Relaxed structures: In0.625Al0.375P/In0.3125Ga0.6875As0.9375P0.0625 on In0.625Al0.375P(001)

Each layer is strained to the substrate's lattice, and an alloy is one quasirandom cell.

Bulk In0.3125Ga0.6875As0.9375P0.0625, strained in its (001) plane (15 As, 11 Ga, 5 In and 1 P atoms), relaxed in r2SCAN+rVV10:
32
Lattice="8.0992 0 0 0 8.0992 0 0 0 11.6475" pbc="T T T"
In 4.06 0.044 0.729
In 8.088 0.027 0.74
In 4.059 4.013 0.728
Ga 8.095 4.012 0.739
As 1.939 3.948 2.214
As 2.031 0.097 2.308
As 6.156 4.057 2.286
As 6.066 8.085 2.381
Ga 2.011 2.045 3.716
Ga 6.087 2.041 3.718
In 2.055 6.049 3.747
Ga 6.048 6.054 3.771
As 0.013 2.029 5.123
As 4.035 2.044 5.104
P 4.14 6.063 5.206
As 8.015 6.072 5.223
Ga 0.002 0.03 6.549
Ga 4.052 4.068 6.516
Ga 4.052 8.087 6.516
Ga 0.002 4.022 6.551
As 6.081 0.093 7.909
As 6.07 3.96 7.888
As 2.031 4.06 7.944
As 2.016 8.09 7.966
Ga 2.013 2.041 9.365
Ga 6.084 2.042 9.361
Ga 2.002 6.058 9.391
In 6.097 6.062 9.396
As 4.062 2.028 10.712
As 8.082 2.11 10.805
As 3.952 6.079 10.831
As 0.094 5.978 10.928

A superlattice of the two layers (7 Al, 22 As, 15 Ga, 26 In and 26 P atoms), relaxed in r2SCAN:
96
Lattice="8.0992 0 0 0 8.0992 0 0 0 34.6113" pbc="T T T"
Al 4.071 4.08 0.679
In 4.069 8.079 0.656
In 8.091 0.021 0.763
In 8.092 4.034 0.768
P 5.944 4.039 2.101
P 2.163 4.061 2.088
P 6.049 0.01 2.214
P 2.059 8.096 2.201
In 6.033 6.039 3.636
In 2.086 2.062 3.657
In 6.022 2.061 3.656
In 2.074 6.043 3.671
P 8.09 2.139 5.09
P 8.082 5.964 5.099
P 4.066 2.027 5.24
P 4.075 6.075 5.229
Al 4.084 0 6.492
In 8.051 0.004 6.475
Al 8.061 4.049 6.468
Al 4.082 4.053 6.486
P 2.022 4.051 7.658
P 2.128 0.002 7.771
P 6.068 4.05 7.839
P 5.955 0.002 7.951
In 2.068 2.063 9.202
Al 6.034 2.057 9.2
In 2.067 6.04 9.199
Al 6.034 6.045 9.197
P 7.998 2.024 10.502
P 7.998 6.078 10.496
P 4.154 5.969 10.648
P 4.155 2.132 10.653
Al 4.082 4.053 12.037
In 8.061 4.054 11.991
In 8.062 8.097 11.997
In 4.083 8.098 12.056
P 2.108 4.05 13.358
P 5.983 4.06 13.427
P 1.993 0.001 13.49
P 6.104 8.091 13.56
In 2.007 2.07 14.947
In 2.011 6.03 14.943
In 6.086 2.071 14.96
In 6.082 6.029 14.994
P 4.053 2.032 16.411
P 4.035 6.069 16.439
P 8.086 2.145 16.497
P 0.007 5.95 16.51
In 4.072 0.014 17.895
In 8.073 0.001 17.876
In 4.068 4.038 17.913
Ga 8.077 4.043 17.918
As 2.021 0.076 19.433
As 1.933 3.973 19.363
As 6.157 4.064 19.462
As 6.074 8.082 19.535
Ga 2.009 2.041 20.82
Ga 6.089 2.039 20.856
In 2.053 6.055 20.896
Ga 6.051 6.058 20.919
As 0.021 2.026 22.235
As 4.029 2.04 22.213
P 4.141 6.065 22.332
As 8.015 6.074 22.355
Ga 4.05 4.064 23.618
Ga 4.05 8.089 23.62
Ga 0.004 0.034 23.656
Ga 0.004 4.017 23.656
As 6.081 0.094 24.997
As 6.071 3.956 24.98
As 2.03 4.057 25.037
As 2.017 8.089 25.055
Ga 2.012 2.035 26.438
Ga 6.087 2.037 26.438
Ga 2 6.059 26.465
In 6.1 6.064 26.474
As 4.06 2.023 27.766
As 8.085 2.095 27.868
As 3.949 6.081 27.891
As 0.098 5.986 27.997
In 4.055 0.046 29.422
Ga 0 4.005 29.416
In 4.056 4.008 29.409
In 8.095 0.027 29.467
As 1.938 3.934 30.881
As 6.161 4.05 30.935
As 2.05 0.104 31.021
As 6.049 8.081 31.071
Ga 2.027 2.064 32.413
Ga 6.075 2.054 32.374
In 2.074 6.026 32.407
Ga 6.037 6.026 32.421
As 8.095 2.031 33.751
As 4.059 2.144 33.787
As 8.012 6.073 33.821
P 4.151 5.958 33.857
